Relaxed structures from a DFT study of Co at the Σ11 (332)[1-10] symmetric tilt grain boundary in fcc Cu

They can include metastable forms and reference structures, such as a clean host or a free molecule. Learned potentials proposed many of the starting structures, and made any amorphous part.

A periodic cell (CoCu247, net moment 1.9 μB), relaxed in r2SCAN with the first 40 atoms held:
248
Lattice="10.1135 0 0 5.0567 11.8591 0 0 0 24.1077" pbc="T T T"
Cu 1.264 0.145 0.593
Cu 3.793 0.145 0.593
Cu 6.321 0.145 0.593
Cu 8.849 0.145 0.593
Cu 2.528 2.314 0.646
Cu 5.057 2.314 0.646
Cu 7.585 2.314 0.646
Cu 10.113 2.314 0.646
Cu 3.793 4.415 1.07
Cu 6.321 4.415 1.07
Cu 8.849 4.415 1.07
Cu 11.377 4.415 1.07
Cu 5.057 6.715 1.414
Cu 7.585 6.715 1.414
Cu 10.113 6.715 1.414
Cu 12.641 6.715 1.414
Cu 6.321 8.959 1.498
Cu 8.849 8.959 1.498
Cu 11.377 8.959 1.498
Cu 13.906 8.959 1.498
Cu 3.793 3.03 22.609
Cu 6.321 3.03 22.609
Cu 8.849 3.03 22.609
Cu 11.377 3.03 22.609
Cu 2.528 0.786 22.694
Cu 5.057 0.786 22.694
Cu 7.585 0.786 22.694
Cu 10.113 0.786 22.694
Cu 6.321 10.344 23.037
Cu 8.849 10.344 23.037
Cu 11.377 10.344 23.037
Cu 13.906 10.344 23.037
Cu 3.793 6.074 23.515
Cu 6.321 6.074 23.515
Cu 8.849 6.074 23.515
Cu 11.377 6.074 23.515
Cu 5.057 8.244 23.462
Cu 7.585 8.244 23.462
Cu 10.113 8.244 23.462
Cu 12.641 8.244 23.462
Cu 5.057 10.946 2.363
Cu 7.585 10.946 2.364
Cu 10.113 10.946 2.365
Cu 12.642 10.946 2.364
Cu 1.264 1.305 2.698
Cu 3.793 1.305 2.699
Cu 6.32 1.305 2.698
Cu 8.849 1.305 2.698
Cu 2.528 3.449 2.985
Cu 5.056 3.449 2.985
Cu 7.584 3.449 2.985
Cu 10.113 3.449 2.985
Cu 8.849 5.65 3.296
Cu 3.792 5.651 3.296
Cu 6.32 5.65 3.296
Cu 11.377 5.65 3.296
Cu 5.056 7.883 3.577
Cu 7.585 7.883 3.577
Cu 10.113 7.883 3.577
Cu 12.641 7.883 3.577
Cu 6.32 9.935 4.186
Cu 8.848 9.936 4.187
Cu 11.376 9.936 4.187
Cu 13.904 9.935 4.186
Cu 2.527 0.228 4.618
Cu 5.055 0.228 4.618
Cu 7.583 0.227 4.618
Cu 10.112 0.226 4.615
Cu 1.263 2.408 4.92
Cu 3.791 2.408 4.921
Cu 6.32 2.408 4.921
Cu 8.847 2.408 4.92
Cu 2.528 4.591 5.21
Cu 5.056 4.591 5.21
Cu 7.584 4.591 5.21
Cu 10.112 4.591 5.209
Cu 3.793 6.785 5.517
Cu 6.321 6.785 5.517
Cu 8.85 6.785 5.517
Cu 11.377 6.785 5.518
Cu 5.056 8.896 6.025
Cu 7.585 8.896 6.025
Cu 10.113 8.896 6.026
Cu 12.641 8.896 6.026
Cu 6.321 11.004 6.537
Cu 8.848 11.005 6.539
Cu 11.377 11.005 6.539
Cu 13.905 11.004 6.537
Cu 2.527 1.34 6.848
Cu 5.057 1.339 6.846
Cu 7.587 1.34 6.848
Cu 10.114 1.339 6.844
Cu 3.795 3.523 7.135
Cu 6.321 3.523 7.135
Cu 8.85 3.523 7.135
Cu 11.379 3.523 7.135
Cu 2.531 5.706 7.436
Cu 5.058 5.705 7.437
Cu 7.585 5.705 7.436
Cu 10.114 5.702 7.438
Cu 3.792 7.857 7.864
Cu 6.321 7.857 7.863
Cu 8.85 7.856 7.863
Cu 11.377 7.855 7.863
Cu 5.055 9.905 8.481
Cu 7.584 9.905 8.481
Cu 10.112 9.906 8.481
Cu 12.64 9.905 8.481
Cu 1.264 0.279 8.761
Cu 3.793 0.281 8.762
Cu 6.319 0.281 8.762
Cu 8.847 0.279 8.761
Cu 2.53 2.483 9.073
Cu 5.058 2.483 9.071
Cu 7.585 2.483 9.073
Co 10.114 2.479 9.077
Cu 3.793 4.63 9.355
Cu 6.32 4.629 9.355
Cu 8.849 4.631 9.355
Cu 11.378 4.632 9.355
Cu 5.055 6.85 9.686
Cu 7.583 6.85 9.686
Cu 10.111 6.851 9.687
Cu 12.64 6.851 9.686
Cu 3.79 8.832 10.565
Cu 6.317 8.832 10.565
Cu 8.846 8.829 10.567
Cu 11.374 8.829 10.567
Cu 5.055 11.079 10.643
Cu 7.584 11.074 10.644
Cu 10.111 11.075 10.644
Cu 12.639 11.074 10.644
Cu 1.271 1.518 10.996
Cu 3.797 1.521 10.991
Cu 6.321 1.521 10.991
Cu 8.846 1.518 10.996
Cu 2.526 3.623 11.404
Cu 5.056 3.624 11.405
Cu 7.586 3.623 11.403
Cu 10.113 3.622 11.405
Cu 3.79 5.794 11.458
Cu 6.319 5.794 11.458
Cu 8.847 5.794 11.459
Cu 11.376 5.795 11.459
Cu 6.318 11.71 12.649
Cu 8.845 11.716 12.647
Cu 11.376 11.716 12.647
Cu 13.903 11.71 12.649
Cu 5.055 9.545 12.704
Cu 7.583 9.546 12.705
Cu 10.111 9.549 12.706
Cu 12.64 9.546 12.705
Cu 3.789 7.447 13.126
Cu 6.318 7.447 13.126
Cu 8.847 7.448 13.125
Cu 11.374 7.448 13.125
Cu 3.791 2.904 13.545
Cu 6.32 2.905 13.545
Cu 2.526 5.149 13.464
Cu 5.054 5.148 13.463
Cu 7.582 5.149 13.464
Cu 10.111 5.15 13.465
Cu 1.264 2.908 13.551
Cu 8.848 2.908 13.551
Cu 2.526 0.92 14.414
Cu 5.055 0.918 14.415
Cu 7.584 0.92 14.414
Cu 10.112 0.919 14.415
Cu 6.318 10.556 14.755
Cu 8.847 10.557 14.753
Cu 11.376 10.557 14.753
Cu 13.904 10.556 14.755
Cu 5.055 8.412 15.041
Cu 7.583 8.412 15.041
Cu 10.111 8.412 15.041
Cu 12.639 8.412 15.041
Cu 3.79 6.211 15.351
Cu 6.318 6.211 15.351
Cu 8.846 6.212 15.351
Cu 11.375 6.212 15.351
Cu 2.528 3.98 15.629
Cu 5.056 3.979 15.628
Cu 7.584 3.98 15.629
Cu 10.113 3.98 15.63
Cu 1.263 1.928 16.239
Cu 3.792 1.927 16.238
Cu 6.32 1.927 16.238
Cu 8.849 1.928 16.239
Cu 5.056 11.636 16.668
Cu 7.585 11.636 16.668
Cu 10.113 11.635 16.669
Cu 12.641 11.636 16.668
Cu 6.321 9.454 16.975
Cu 8.85 9.454 16.974
Cu 11.378 9.454 16.974
Cu 13.906 9.454 16.975
Cu 5.055 7.27 17.266
Cu 7.583 7.271 17.266
Cu 10.112 7.27 17.266
Cu 12.64 7.27 17.266
Cu 3.793 5.077 17.572
Cu 6.321 5.077 17.572
Cu 8.849 5.077 17.573
Cu 11.378 5.077 17.573
Cu 2.527 2.967 18.08
Cu 5.056 2.966 18.079
Cu 7.584 2.967 18.08
Cu 10.112 2.967 18.08
Cu 1.262 0.857 18.588
Cu 3.791 0.856 18.588
Cu 6.319 0.856 18.588
Cu 8.847 0.857 18.588
Cu 5.056 10.522 18.896
Cu 7.585 10.522 18.896
Cu 10.113 10.522 18.897
Cu 12.641 10.522 18.896
Cu 3.79 8.339 19.189
Cu 6.318 8.339 19.189
Cu 8.847 8.339 19.189
Cu 11.375 8.339 19.189
Cu 5.055 6.158 19.494
Cu 7.583 6.158 19.493
Cu 10.112 6.158 19.494
Cu 12.64 6.158 19.493
Cu 3.791 4.006 19.921
Cu 6.32 4.006 19.921
Cu 8.848 4.006 19.921
Cu 11.376 4.006 19.921
Cu 2.527 1.954 20.53
Cu 5.056 1.954 20.53
Cu 7.584 1.954 20.53
Cu 10.112 1.954 20.53
Cu 6.321 11.581 20.81
Cu 8.85 11.581 20.811
Cu 11.378 11.581 20.811
Cu 13.906 11.581 20.81
Cu 5.056 9.38 21.122
Cu 7.585 9.38 21.122
Cu 10.113 9.38 21.122
Cu 12.641 9.38 21.122
Cu 3.792 7.236 21.411
Cu 6.321 7.236 21.411
Cu 8.849 7.236 21.411
Cu 11.378 7.236 21.411
Cu 2.528 5.016 21.744
Cu 5.057 5.016 21.744
Cu 7.585 5.016 21.744
Cu 10.113 5.016 21.744

A periodic cell (CoCu247, net moment 1.8 μB), relaxed in r2SCAN with the first 40 atoms held:
248
Lattice="10.1135 0 0 5.0567 11.8591 0 0 0 24.1077" pbc="T T T"
Cu 1.264 0.145 0.593
Cu 3.793 0.145 0.593
Cu 6.321 0.145 0.593
Cu 8.849 0.145 0.593
Cu 2.528 2.314 0.646
Cu 5.057 2.314 0.646
Cu 7.585 2.314 0.646
Cu 10.113 2.314 0.646
Cu 3.793 4.415 1.07
Cu 6.321 4.415 1.07
Cu 8.849 4.415 1.07
Cu 11.377 4.415 1.07
Cu 5.057 6.715 1.414
Cu 7.585 6.715 1.414
Cu 10.113 6.715 1.414
Cu 12.641 6.715 1.414
Cu 6.321 8.959 1.498
Cu 8.849 8.959 1.498
Cu 11.377 8.959 1.498
Cu 13.906 8.959 1.498
Cu 3.793 3.03 22.609
Cu 6.321 3.03 22.609
Cu 8.849 3.03 22.609
Cu 11.377 3.03 22.609
Cu 2.528 0.786 22.694
Cu 5.057 0.786 22.694
Cu 7.585 0.786 22.694
Cu 10.113 0.786 22.694
Cu 6.321 10.344 23.037
Cu 8.849 10.344 23.037
Cu 11.377 10.344 23.037
Cu 13.906 10.344 23.037
Cu 3.793 6.074 23.515
Cu 6.321 6.074 23.515
Cu 8.849 6.074 23.515
Cu 11.377 6.074 23.515
Cu 5.057 8.244 23.462
Cu 7.585 8.244 23.462
Cu 10.113 8.244 23.462
Cu 12.641 8.244 23.462
Cu 5.057 10.946 2.364
Cu 7.585 10.946 2.364
Cu 10.113 10.946 2.364
Cu 12.642 10.946 2.364
Cu 1.264 1.305 2.697
Cu 3.793 1.305 2.698
Cu 6.321 1.305 2.699
Cu 8.849 1.305 2.698
Cu 2.528 3.449 2.985
Cu 5.056 3.449 2.985
Cu 7.584 3.449 2.985
Cu 10.112 3.449 2.985
Cu 11.377 5.65 3.296
Cu 3.792 5.65 3.296
Cu 6.321 5.65 3.296
Cu 8.848 5.65 3.296
Cu 5.056 7.884 3.577
Cu 7.585 7.884 3.576
Cu 10.113 7.883 3.577
Cu 12.641 7.883 3.577
Cu 6.32 9.935 4.187
Cu 8.848 9.936 4.187
Cu 11.376 9.935 4.186
Cu 13.905 9.935 4.187
Cu 2.527 0.227 4.616
Cu 5.055 0.227 4.617
Cu 7.583 0.227 4.617
Cu 10.111 0.227 4.616
Cu 1.262 2.407 4.918
Cu 3.791 2.408 4.921
Cu 6.319 2.409 4.922
Cu 8.847 2.408 4.921
Cu 2.528 4.591 5.209
Cu 5.056 4.591 5.211
Cu 7.585 4.591 5.211
Cu 10.112 4.591 5.208
Cu 3.792 6.786 5.517
Cu 6.321 6.785 5.517
Cu 8.849 6.785 5.517
Cu 11.377 6.785 5.516
Cu 5.056 8.896 6.026
Cu 7.585 8.896 6.026
Cu 10.113 8.896 6.027
Cu 12.641 8.896 6.027
Cu 6.32 11.005 6.538
Cu 8.848 11.005 6.538
Cu 11.377 11.005 6.539
Cu 13.905 11.005 6.538
Cu 2.529 1.338 6.844
Cu 5.056 1.34 6.845
Cu 7.585 1.34 6.846
Cu 10.113 1.338 6.844
Cu 3.793 3.523 7.136
Cu 6.322 3.523 7.135
Cu 8.852 3.523 7.136
Cu 11.379 3.521 7.131
Cu 2.53 5.704 7.437
Cu 5.058 5.705 7.437
Cu 7.584 5.705 7.437
Cu 10.113 5.703 7.436
Cu 3.793 7.857 7.865
Cu 6.321 7.857 7.865
Cu 8.848 7.857 7.865
Cu 11.377 7.853 7.865
Cu 5.056 9.907 8.481
Cu 7.584 9.907 8.48
Cu 10.113 9.906 8.48
Cu 12.64 9.906 8.48
Cu 1.263 0.28 8.76
Cu 3.792 0.281 8.761
Cu 6.32 0.281 8.761
Cu 8.847 0.281 8.761
Cu 2.53 2.482 9.07
Cu 5.058 2.482 9.071
Cu 7.584 2.482 9.071
Cu 10.113 2.481 9.07
Cu 3.795 4.628 9.355
Cu 6.32 4.628 9.355
Cu 8.846 4.628 9.355
Co 11.377 4.633 9.36
Cu 5.055 6.85 9.689
Cu 7.582 6.849 9.689
Cu 10.11 6.849 9.688
Cu 12.641 6.849 9.688
Cu 3.79 8.834 10.563
Cu 6.317 8.832 10.566
Cu 8.845 8.833 10.563
Cu 11.374 8.833 10.564
Cu 5.055 11.078 10.643
Cu 7.582 11.078 10.643
Cu 10.111 11.077 10.643
Cu 12.639 11.077 10.643
Cu 1.266 1.523 10.988
Cu 3.794 1.521 10.99
Cu 6.323 1.519 10.989
Cu 8.851 1.52 10.99
Cu 2.527 3.625 11.405
Cu 5.057 3.621 11.407
Cu 7.583 3.622 11.407
Cu 10.113 3.625 11.406
Cu 3.789 5.791 11.46
Cu 6.318 5.791 11.459
Cu 8.847 5.79 11.46
Cu 11.374 5.801 11.469
Cu 6.318 11.719 12.647
Cu 8.846 11.717 12.647
Cu 11.375 11.716 12.648
Cu 13.903 11.717 12.647
Cu 5.054 9.55 12.704
Cu 7.583 9.55 12.704
Cu 10.111 9.549 12.704
Cu 12.64 9.549 12.704
Cu 3.79 7.449 13.124
Cu 6.318 7.449 13.122
Cu 8.846 7.449 13.123
Cu 11.374 7.454 13.134
Cu 1.263 2.906 13.549
Cu 3.792 2.905 13.547
Cu 6.32 2.906 13.549
Cu 8.848 2.905 13.547
Cu 2.526 5.15 13.468
Cu 5.054 5.15 13.466
Cu 7.581 5.15 13.466
Cu 10.109 5.151 13.468
Cu 2.527 0.92 14.415
Cu 5.055 0.919 14.416
Cu 7.583 0.919 14.416
Cu 10.112 0.92 14.416
Cu 6.319 10.559 14.752
Cu 8.847 10.558 14.753
Cu 11.375 10.557 14.753
Cu 13.904 10.558 14.753
Cu 5.055 8.413 15.04
Cu 7.582 8.414 15.04
Cu 10.109 8.414 15.043
Cu 12.641 8.414 15.043
Cu 3.79 6.213 15.351
Cu 6.318 6.213 15.351
Cu 8.846 6.213 15.351
Cu 11.375 6.212 15.352
Cu 2.528 3.979 15.63
Cu 5.056 3.98 15.629
Cu 7.584 3.981 15.629
Cu 10.113 3.979 15.629
Cu 1.263 1.928 16.24
Cu 3.792 1.928 16.24
Cu 6.32 1.929 16.238
Cu 8.848 1.928 16.239
Cu 5.056 11.636 16.668
Cu 7.585 11.636 16.668
Cu 10.113 11.636 16.669
Cu 12.641 11.636 16.669
Cu 6.321 9.455 16.974
Cu 8.848 9.455 16.974
Cu 11.378 9.454 16.975
Cu 13.907 9.455 16.974
Cu 5.055 7.271 17.266
Cu 7.584 7.271 17.265
Cu 10.112 7.271 17.266
Cu 12.64 7.271 17.266
Cu 3.792 5.077 17.572
Cu 6.321 5.078 17.573
Cu 8.849 5.078 17.572
Cu 11.378 5.077 17.573
Cu 2.527 2.967 18.08
Cu 5.056 2.967 18.08
Cu 7.584 2.967 18.08
Cu 10.112 2.967 18.08
Cu 1.262 0.857 18.589
Cu 3.791 0.857 18.589
Cu 6.319 0.857 18.588
Cu 8.847 0.857 18.589
Cu 5.056 10.523 18.897
Cu 7.584 10.523 18.897
Cu 10.112 10.522 18.897
Cu 12.641 10.522 18.897
Cu 3.79 8.339 19.189
Cu 6.318 8.339 19.188
Cu 8.847 8.339 19.189
Cu 11.375 8.339 19.189
Cu 5.055 6.158 19.493
Cu 7.583 6.158 19.493
Cu 10.112 6.158 19.494
Cu 12.64 6.158 19.494
Cu 3.791 4.006 19.922
Cu 6.32 4.006 19.922
Cu 8.848 4.006 19.921
Cu 11.376 4.006 19.922
Cu 2.527 1.954 20.53
Cu 5.056 1.954 20.53
Cu 7.584 1.954 20.53
Cu 10.112 1.954 20.53
Cu 6.321 11.581 20.811
Cu 8.849 11.581 20.811
Cu 11.378 11.581 20.81
Cu 13.906 11.581 20.811
Cu 5.056 9.38 21.122
Cu 7.585 9.38 21.122
Cu 10.113 9.38 21.122
Cu 12.641 9.38 21.122
Cu 3.792 7.236 21.411
Cu 6.321 7.236 21.411
Cu 8.849 7.236 21.411
Cu 11.378 7.236 21.411
Cu 2.528 5.016 21.744
Cu 5.057 5.017 21.744
Cu 7.585 5.017 21.744
Cu 10.113 5.016 21.744

A periodic cell (CoCu247, net moment 1.9 μB), relaxed in r2SCAN with the first 40 atoms held:
248
Lattice="10.1135 0 0 5.0567 11.8591 0 0 0 24.1077" pbc="T T T"
Cu 1.264 0.145 0.593
Cu 3.793 0.145 0.593
Cu 6.321 0.145 0.593
Cu 8.849 0.145 0.593
Cu 2.528 2.314 0.646
Cu 5.057 2.314 0.646
Cu 7.585 2.314 0.646
Cu 10.113 2.314 0.646
Cu 3.793 4.415 1.07
Cu 6.321 4.415 1.07
Cu 8.849 4.415 1.07
Cu 11.377 4.415 1.07
Cu 5.057 6.715 1.414
Cu 7.585 6.715 1.414
Cu 10.113 6.715 1.414
Cu 12.641 6.715 1.414
Cu 6.321 8.959 1.498
Cu 8.849 8.959 1.498
Cu 11.377 8.959 1.498
Cu 13.906 8.959 1.498
Cu 3.793 3.03 22.609
Cu 6.321 3.03 22.609
Cu 8.849 3.03 22.609
Cu 11.377 3.03 22.609
Cu 2.528 0.786 22.694
Cu 5.057 0.786 22.694
Cu 7.585 0.786 22.694
Cu 10.113 0.786 22.694
Cu 6.321 10.344 23.037
Cu 8.849 10.344 23.037
Cu 11.377 10.344 23.037
Cu 13.906 10.344 23.037
Cu 3.793 6.074 23.515
Cu 6.321 6.074 23.515
Cu 8.849 6.074 23.515
Cu 11.377 6.074 23.515
Cu 5.057 8.244 23.462
Cu 7.585 8.244 23.462
Cu 10.113 8.244 23.462
Cu 12.641 8.244 23.462
Cu 5.056 10.946 2.364
Cu 7.585 10.946 2.364
Cu 10.114 10.946 2.364
Cu 12.642 10.946 2.364
Cu 1.264 1.305 2.698
Cu 3.793 1.305 2.698
Cu 6.321 1.305 2.699
Cu 8.849 1.305 2.698
Cu 2.528 3.449 2.985
Cu 5.056 3.449 2.985
Cu 7.584 3.449 2.985
Cu 10.112 3.449 2.985
Cu 3.792 5.65 3.296
Cu 6.32 5.65 3.296
Cu 8.849 5.65 3.296
Cu 11.377 5.65 3.296
Cu 5.056 7.883 3.576
Cu 7.585 7.883 3.577
Cu 10.113 7.883 3.577
Cu 12.641 7.884 3.577
Cu 6.319 9.935 4.185
Cu 8.848 9.936 4.187
Cu 11.376 9.936 4.187
Cu 13.904 9.936 4.187
Cu 2.527 0.227 4.616
Cu 5.055 0.227 4.618
Cu 7.583 0.227 4.618
Cu 10.111 0.227 4.616
Cu 1.262 2.408 4.92
Cu 3.791 2.408 4.92
Cu 6.319 2.407 4.92
Cu 8.847 2.408 4.92
Cu 2.527 4.591 5.21
Cu 5.056 4.591 5.21
Cu 7.584 4.591 5.21
Cu 10.113 4.591 5.21
Cu 3.792 6.785 5.517
Cu 6.32 6.785 5.517
Cu 8.849 6.785 5.517
Cu 11.377 6.785 5.517
Cu 5.056 8.896 6.025
Cu 7.584 8.896 6.025
Cu 10.112 8.897 6.026
Cu 12.641 8.897 6.026
Cu 6.32 11.006 6.537
Cu 8.847 11.006 6.541
Cu 11.377 11.005 6.54
Cu 13.906 11.005 6.541
Cu 2.529 1.34 6.845
Cu 5.057 1.339 6.846
Cu 7.583 1.34 6.846
Cu 10.112 1.339 6.845
Cu 3.794 3.524 7.134
Cu 6.322 3.523 7.134
Cu 8.849 3.524 7.134
Cu 11.378 3.52 7.136
Cu 2.528 5.703 7.436
Cu 5.057 5.704 7.436
Cu 7.586 5.704 7.436
Cu 10.114 5.703 7.436
Cu 3.791 7.855 7.863
Cu 6.32 7.855 7.863
Cu 8.849 7.856 7.863
Cu 11.377 7.856 7.863
Cu 5.055 9.905 8.483
Cu 7.583 9.906 8.483
Cu 10.112 9.905 8.482
Cu 12.639 9.904 8.482
Co 1.263 0.282 8.771
Cu 3.793 0.281 8.763
Cu 6.32 0.281 8.762
Cu 8.846 0.28 8.762
Cu 2.529 2.485 9.071
Cu 5.058 2.484 9.071
Cu 7.584 2.484 9.071
Cu 10.113 2.484 9.071
Cu 3.792 4.63 9.355
Cu 6.32 4.629 9.355
Cu 8.848 4.63 9.355
Cu 11.377 4.631 9.355
Cu 5.054 6.85 9.685
Cu 7.582 6.85 9.685
Cu 10.11 6.849 9.685
Cu 12.639 6.849 9.685
Cu 3.788 8.825 10.571
Cu 6.318 8.832 10.565
Cu 8.847 8.826 10.571
Cu 11.374 8.828 10.566
Cu 5.051 11.071 10.649
Cu 7.586 11.071 10.649
Cu 10.113 11.075 10.646
Cu 12.638 11.075 10.646
Cu 1.265 1.524 10.995
Cu 3.793 1.521 10.987
Cu 6.322 1.521 10.989
Cu 8.851 1.52 10.987
Cu 2.528 3.626 11.405
Cu 5.056 3.624 11.404
Cu 7.584 3.623 11.404
Cu 10.111 3.626 11.405
Cu 3.79 5.796 11.457
Cu 6.318 5.795 11.457
Cu 8.846 5.795 11.458
Cu 11.375 5.796 11.458
Cu 6.319 11.716 12.649
Cu 8.849 11.719 12.649
Cu 11.375 11.72 12.65
Cu 13.902 11.719 12.649
Cu 5.054 9.549 12.709
Cu 7.584 9.549 12.709
Cu 10.112 9.551 12.705
Cu 12.64 9.551 12.705
Cu 3.79 7.449 13.125
Cu 6.318 7.45 13.123
Cu 8.847 7.449 13.125
Cu 11.375 7.45 13.124
Cu 1.263 2.904 13.543
Cu 3.792 2.904 13.544
Cu 6.32 2.904 13.544
Cu 8.848 2.903 13.544
Cu 2.525 5.149 13.463
Cu 5.054 5.149 13.463
Cu 7.582 5.149 13.463
Cu 10.11 5.149 13.463
Cu 2.527 0.92 14.417
Cu 5.055 0.92 14.418
Cu 7.584 0.921 14.418
Cu 10.112 0.92 14.417
Cu 6.319 10.558 14.754
Cu 8.847 10.558 14.755
Cu 11.375 10.558 14.754
Cu 13.904 10.559 14.755
Cu 5.055 8.412 15.041
Cu 7.583 8.412 15.041
Cu 10.111 8.413 15.041
Cu 12.64 8.413 15.04
Cu 3.79 6.211 15.349
Cu 6.318 6.211 15.349
Cu 8.846 6.211 15.349
Cu 11.375 6.211 15.349
Cu 2.528 3.979 15.626
Cu 5.056 3.978 15.626
Cu 7.585 3.978 15.627
Cu 10.113 3.979 15.627
Cu 1.264 1.928 16.241
Cu 3.791 1.928 16.241
Cu 6.32 1.928 16.241
Cu 8.849 1.928 16.241
Cu 5.057 11.636 16.67
Cu 7.585 11.636 16.669
Cu 10.113 11.636 16.669
Cu 12.641 11.636 16.669
Cu 6.321 9.454 16.974
Cu 8.85 9.454 16.974
Cu 11.378 9.454 16.975
Cu 13.906 9.454 16.974
Cu 5.055 7.27 17.265
Cu 7.584 7.27 17.265
Cu 10.112 7.27 17.265
Cu 12.64 7.27 17.264
Cu 3.792 5.076 17.571
Cu 6.321 5.076 17.57
Cu 8.85 5.076 17.571
Cu 11.378 5.076 17.571
Cu 2.527 2.967 18.081
Cu 5.056 2.967 18.081
Cu 7.584 2.967 18.081
Cu 10.113 2.967 18.081
Cu 1.262 0.857 18.589
Cu 3.791 0.857 18.589
Cu 6.319 0.857 18.589
Cu 8.847 0.856 18.59
Cu 5.056 10.522 18.897
Cu 7.584 10.522 18.897
Cu 10.113 10.522 18.897
Cu 12.641 10.522 18.897
Cu 3.79 8.338 19.188
Cu 6.319 8.338 19.188
Cu 8.847 8.338 19.188
Cu 11.375 8.338 19.189
Cu 5.055 6.157 19.492
Cu 7.583 6.157 19.493
Cu 10.112 6.158 19.492
Cu 12.64 6.157 19.492
Cu 3.791 4.006 19.922
Cu 6.32 4.006 19.922
Cu 8.848 4.006 19.922
Cu 11.376 4.006 19.922
Cu 2.527 1.954 20.531
Cu 5.056 1.954 20.531
Cu 7.584 1.954 20.531
Cu 10.112 1.954 20.531
Cu 6.321 11.581 20.811
Cu 8.85 11.581 20.811
Cu 11.378 11.581 20.811
Cu 13.906 11.58 20.811
Cu 5.056 9.379 21.122
Cu 7.585 9.379 21.122
Cu 10.113 9.38 21.122
Cu 12.642 9.38 21.122
Cu 3.793 7.236 21.41
Cu 6.321 7.236 21.41
Cu 8.849 7.236 21.41
Cu 11.378 7.236 21.411
Cu 2.528 5.016 21.744
Cu 5.057 5.016 21.744
Cu 7.585 5.016 21.744
Cu 10.113 5.017 21.744
